Relaxed structures: P21/m MoTe2(001) on R-3 BaSnF6(11-20)

4 cells of MoTe2(001) on 3 of BaSnF6(11-20), with [010] along [0001]; the film is strained by +4.6% and +0.1% in the plane and −3.6% along its normal. The learned potential PET-MAD placed the film on the substrate, for up to three pairs of terminations. DFT then relaxed up to 6 Å on each side of the interface, with the rest of the substrate held and the rest of the film rigid, and the same atoms of each slab alone.

The interface (15 Ba, 90 F, 16 Mo, 15 Sn and 32 Te atoms), relaxed in r2SCAN+rVV10:
168
Lattice="3.6585 6.3382 0 -10.9806 6.3382 0 0 0 44.8" pbc="T T F"
F 0.851 2.129 7.037
F -5.25 8.467 7.037
F -0.37 8.467 7.037
F -6.449 3.863 7.346
F -1.569 3.863 7.346
F -7.67 10.201 7.346
F -3.837 4.99 8.024
F 1.042 4.99 8.024
F -5.059 11.329 8.024
Sn -3.077 3.184 8.388
Sn 1.802 3.184 8.388
Sn -4.299 9.522 8.388
Ba -6.084 6.325 8.61
Ba -1.204 6.325 8.61
Ba -7.305 12.664 8.61
F -2.262 1.412 8.826
F -8.363 7.75 8.826
F -3.484 7.75 8.826
F -4.569 2.666 9.597
F 0.311 2.666 9.597
F -5.79 9.004 9.597
F -2.153 4.037 9.948
F -8.254 10.375 9.948
F -3.374 10.375 9.948
F -9.478 5.479 10.708
F -4.598 5.479 10.708
F 0.281 5.479 10.708
F -0.87 0.502 11.129
F -6.971 6.84 11.129
F -2.091 6.84 11.129
F -9.217 8.132 11.779
F -4.337 8.132 11.779
F 0.543 8.132 11.779
Ba -0.621 3.169 12.144
Ba -6.721 9.507 12.144
Ba -1.842 9.507 12.144
Sn -8.54 6.334 12.225
Sn -3.66 6.334 12.225
Sn 1.22 6.334 12.225
F -2.982 4.525 12.624
F 1.898 4.525 12.624
F -4.203 10.863 12.624
F -5.235 5.825 13.296
F -0.356 5.825 13.296
F -6.456 12.163 13.296
F -1.488 0.873 13.711
F -7.589 7.211 13.711
F -2.71 7.211 13.711
F 0.878 2.297 14.367
F -5.223 8.635 14.367
F -0.343 8.635 14.367
F -6.356 3.682 14.782
F -1.476 3.682 14.782
F -7.577 10.02 14.782
F -8.609 4.983 15.454
F -3.729 4.983 15.454
F 1.15 4.983 15.454
Ba 0 0 15.869
Sn -3.05 3.169 15.869
Sn 1.829 3.169 15.869
Ba -6.101 6.338 15.869
Ba -1.221 6.338 15.869
Sn -4.272 9.507 15.869
F -8.472 7.694 16.284
F -3.593 7.694 16.284
F 1.287 7.694 16.284
F 0.255 2.656 16.956
F -5.846 8.994 16.956
F -0.966 8.994 16.956
F -6.979 4.042 17.371
F -2.099 4.042 17.371
F -8.2 10.38 17.371
F -4.613 5.466 18.027
F 0.267 5.466 18.027
F -5.834 11.804 18.027
F -0.866 0.513 18.442
F -6.967 6.851 18.442
F -2.087 6.851 18.442
F -3.119 1.814 19.114
F -9.22 8.152 19.114
F -4.34 8.152 19.114
Sn -8.54 6.345 19.513
Sn -3.664 6.343 19.511
Sn 1.214 6.345 19.513
Ba -5.493 3.174 19.562
Ba -0.601 3.17 19.552
Ba -6.703 9.514 19.572
F -7.865 4.545 19.945
F 1.893 4.546 19.94
F -2.986 4.547 19.95
F -10.103 5.846 20.612
F -5.23 5.85 20.611
F -0.364 5.835 20.59
F -7.596 7.195 21.029
F -2.734 7.195 21.03
F 2.165 7.193 21.023
F 0.943 2.31 21.736
F -0.294 8.598 21.66
F -5.191 8.673 21.79
F -1.541 3.633 22.081
F -2.753 10.022 22.114
F -7.616 10.06 22.092
F 1.004 4.943 22.811
F -3.832 4.91 22.855
F -5.025 11.307 22.924
Ba 0.007 0.065 23.124
Ba -1.289 6.291 23.104
Ba -6.108 6.372 23.15
Sn -3.07 3.101 23.225
Sn -9.124 9.544 23.264
Sn -4.236 9.514 23.329
F -3.548 7.677 23.689
F 1.331 7.652 23.667
F -8.34 7.765 23.683
F -1.001 8.784 24.163
F 0.365 2.54 24.331
F -5.759 8.905 24.39
F -2.122 4.077 24.63
F -8.2 10.667 24.59
F -6.908 4.206 24.675
Te -9.557 5.986 27.133
Te -4.05 2.841 27.195
Te -2.229 6.018 27.179
Te -7.723 9.127 27.166
Te -0.443 2.854 27.743
Te -5.917 6.013 27.741
Te 1.387 6.017 27.736
Te -4.091 9.174 27.753
Mo -2.619 4.126 29.09
Mo -8.128 7.259 29.068
Mo -0.795 7.29 29.093
Mo -6.294 10.444 29.054
Mo -0.016 0.495 29.263
Mo -5.51 3.661 29.296
Mo 1.811 3.651 29.273
Mo -3.678 6.838 29.297
Te -2.196 1.762 30.542
Te -7.71 4.917 30.532
Te -0.367 4.928 30.541
Te -5.882 8.095 30.536
Te -4.078 4.952 31.201
Te -9.566 8.109 31.18
Te -2.244 8.117 31.206
Te -7.734 11.284 31.169
Te -1.38 3.397 33.814
Te -6.87 6.566 33.814
Te 0.449 6.566 33.814
Te -5.041 9.735 33.814
Te -5.011 3.374 34.447
Te -10.501 6.543 34.447
Te -3.181 6.543 34.447
Te -8.672 9.713 34.447
Mo -2.847 2.125 35.722
Mo -8.337 5.295 35.722
Mo -1.018 5.295 35.722
Mo -6.508 8.464 35.722
Mo 0.05 2.565 35.928
Mo -5.44 5.734 35.928
Mo 1.879 5.734 35.928
Mo -3.611 8.903 35.928
Te -3.27 4.482 37.248
Te -8.76 7.651 37.248
Te -1.441 7.651 37.248
Te -6.931 10.82 37.248
Te -1.415 1.301 37.841
Te -6.905 4.47 37.841
Te 0.415 4.47 37.841
Te -5.076 7.639 37.841

The strained slab of P21/m MoTe2(001) alone (16 Mo and 32 Te atoms), relaxed in r2SCAN+rVV10:
48
Lattice="3.6585 6.3382 0 -10.9806 6.3382 0 0 0 24" pbc="T T F"
Te -4.169 2.909 6.686
Te -9.655 6.077 6.691
Te -2.334 6.079 6.691
Te -7.822 9.249 6.689
Te -0.537 2.929 7.285
Te -6.028 6.1 7.284
Te 1.29 6.096 7.279
Te -4.202 9.264 7.278
Mo -2.736 4.193 8.6
Mo -8.221 7.369 8.602
Mo -0.904 7.365 8.604
Mo -6.396 10.529 8.605
Mo -0.12 0.572 8.813
Mo -5.612 3.744 8.811
Mo 1.714 3.748 8.814
Mo -3.776 6.916 8.815
Te -2.312 1.842 10.07
Te -7.802 5.013 10.072
Te -0.486 5.01 10.063
Te -5.975 8.18 10.067
Te -4.183 5.031 10.714
Te -9.673 8.201 10.715
Te -2.349 8.202 10.723
Te -7.838 11.369 10.724
Te -1.541 3.513 13.35
Te -7.031 6.682 13.35
Te 0.288 6.682 13.35
Te -5.202 9.851 13.35
Te -5.171 3.491 13.983
Te -10.662 6.66 13.983
Te -3.342 6.66 13.983
Te -8.833 9.829 13.983
Mo -3.008 2.242 15.258
Mo -8.498 5.411 15.258
Mo -1.178 5.411 15.258
Mo -6.669 8.58 15.258
Mo -0.111 2.681 15.464
Mo -5.601 5.85 15.464
Mo 1.718 5.85 15.464
Mo -3.772 9.019 15.464
Te -3.431 4.598 16.785
Te -8.921 7.767 16.785
Te -1.601 7.767 16.785
Te -7.092 10.936 16.785
Te -1.575 1.417 17.378
Te -7.066 4.586 17.378
Te 0.254 4.586 17.378
Te -5.237 7.755 17.378

The strained slab of P21/m MoTe2(001) alone (16 Mo and 32 Te atoms), relaxed in r2SCAN+rVV10:
48
Lattice="3.6585 6.3382 0 -10.9806 6.3382 0 0 0 24" pbc="T T F"
Te -4.196 2.925 6.696
Te -9.687 6.093 6.696
Te -2.366 6.098 6.691
Te -7.857 9.268 6.691
Te -0.568 2.945 7.29
Te -6.059 6.114 7.29
Te 1.262 6.117 7.285
Te -4.228 9.286 7.285
Mo -2.764 4.215 8.605
Mo -8.254 7.385 8.605
Mo -0.935 7.382 8.61
Mo -6.425 10.55 8.61
Mo -0.151 0.587 8.821
Mo -5.642 3.756 8.821
Mo 1.68 3.76 8.817
Mo -3.811 6.929 8.817
Te -2.346 1.859 10.07
Te -7.836 5.029 10.07
Te -0.516 5.024 10.075
Te -6.007 8.193 10.075
Te -4.212 5.049 10.721
Te -9.702 8.218 10.721
Te -2.382 8.213 10.728
Te -7.872 11.382 10.728
Te -1.567 3.523 13.356
Te -7.057 6.693 13.356
Te 0.262 6.693 13.356
Te -5.228 9.862 13.356
Te -5.184 3.495 13.985
Te -10.674 6.665 13.985
Te -3.354 6.665 13.985
Te -8.845 9.834 13.985
Mo -3.025 2.247 15.267
Mo -8.515 5.416 15.267
Mo -1.195 5.416 15.267
Mo -6.686 8.585 15.267
Mo -0.131 2.686 15.466
Mo -5.621 5.855 15.466
Mo 1.698 5.855 15.466
Mo -3.792 9.024 15.466
Te -3.452 4.603 16.792
Te -8.943 7.772 16.792
Te -1.623 7.772 16.792
Te -7.113 10.941 16.792
Te -1.594 1.42 17.383
Te -7.085 4.589 17.383
Te 0.235 4.589 17.383
Te -5.255 7.759 17.383
